Relaxed structures: Fm-3m TbAs(100) on Fd-3m ZnGa2O4(100)

2 cells of TbAs(100) on 1 of ZnGa2O4(100), with [010] along [011]; the film is strained by +1.0% and +1.0% in the plane and −0.1% along its normal. The learned potential PET-MAD placed the film on the substrate, for up to three pairs of terminations. DFT then relaxed up to 6 Å on each side of the interface, with the rest of the substrate held and the rest of the film rigid, and the same atoms of each slab alone.

The interface (8 As, 18 Ga, 36 O, 8 Tb and 9 Zn atoms), relaxed in r2SCAN+rVV10:
79
Lattice="5.8848 0 0 0 5.8848 0 0 0 43.2" pbc="T T F"
O 1.332 3.342 6.635
O 4.409 5.254 7.023
Ga 5.814 4.226 7.106
Zn 2.412 2.984 8.102
Ga 4.343 5.882 8.824
O 5.83 1.241 8.952
O 2.846 1.336 9.041
O 0.041 4.487 9.039
O 2.821 4.586 9.178
Ga 1.335 0.024 9.268
Zn 5.871 2.815 10.105
O 4.246 0.009 10.984
O 1.597 0.03 11.146
Ga 2.969 1.47 11.136
Ga 2.954 4.426 11.136
O 1.618 2.926 11.22
O 4.271 2.94 11.22
Zn 5.804 0 12.181
O 2.942 1.605 13.115
O 2.942 4.279 13.115
Ga 1.471 2.942 13.21
Ga 4.414 2.942 13.21
O 0 1.605 13.305
O 0 4.279 13.305
Zn 2.942 0 14.251
O 1.337 2.942 15.196
O 4.548 2.942 15.196
Ga 0 1.471 15.291
Ga 0 4.414 15.291
O 1.337 0 15.386
O 4.548 0 15.386
Zn 2.942 2.942 16.331
O 0 1.337 17.276
O 0 4.548 17.276
Ga 1.471 0 17.372
Ga 4.414 0 17.372
O 2.942 1.337 17.466
O 2.942 4.548 17.466
Zn 0 2.942 18.412
O 1.605 0 19.357
O 4.279 0 19.357
Ga 2.942 1.471 19.452
O 1.605 2.942 19.547
O 4.279 2.942 19.547
Ga 2.942 4.414 19.452
Zn -0.001 5.832 20.486
O 2.946 1.622 21.442
O 2.945 4.271 21.441
Ga 1.46 2.965 21.527
Ga 4.424 2.953 21.516
O 0.007 1.601 21.552
O 5.879 4.257 21.66
Zn 3.019 5.879 22.557
Ga 0.016 1.353 23.454
O 1.283 2.857 23.513
O 4.558 2.883 23.549
O 4.624 0.012 23.638
O 1.404 5.838 23.718
Ga 5.81 4.397 23.762
Zn 2.941 2.527 24.473
O 0.23 4.533 25.622
Ga 1.797 5.561 25.639
O 2.572 1.323 25.804
As 2.778 4.489 27.666
Tb 5.663 4.43 27.765
As 5.703 1.517 27.857
Tb 2.805 1.593 27.933
Tb 5.696 1.554 30.735
As 2.747 1.569 30.819
Tb 2.735 4.519 30.788
As 5.685 4.495 30.762
Tb 2.743 1.562 33.686
As 5.684 1.563 33.656
As 2.741 4.505 33.656
Tb 5.686 4.505 33.686
Tb 5.682 1.564 36.468
Tb 2.739 4.506 36.468
As 2.742 1.564 36.607
As 5.684 4.506 36.607

The strained slab of Fm-3m TbAs(100) alone (8 As and 8 Tb atoms), relaxed in r2SCAN+rVV10:
16
Lattice="5.8848 0 0 0 5.8848 0 0 0 22.4" pbc="T T F"
As 5.666 1.591 6.818
As 2.724 4.534 6.818
Tb 2.721 1.591 6.961
Tb 5.664 4.533 6.961
Tb 5.667 1.589 9.737
Tb 2.724 4.531 9.737
As 2.724 1.59 9.776
As 5.666 4.533 9.776
As 5.666 1.587 12.631
As 2.724 4.529 12.631
Tb 2.725 1.586 12.661
Tb 5.668 4.529 12.661
Tb 5.664 1.588 15.443
Tb 2.722 4.53 15.443
As 2.724 1.588 15.582
As 5.667 4.53 15.582
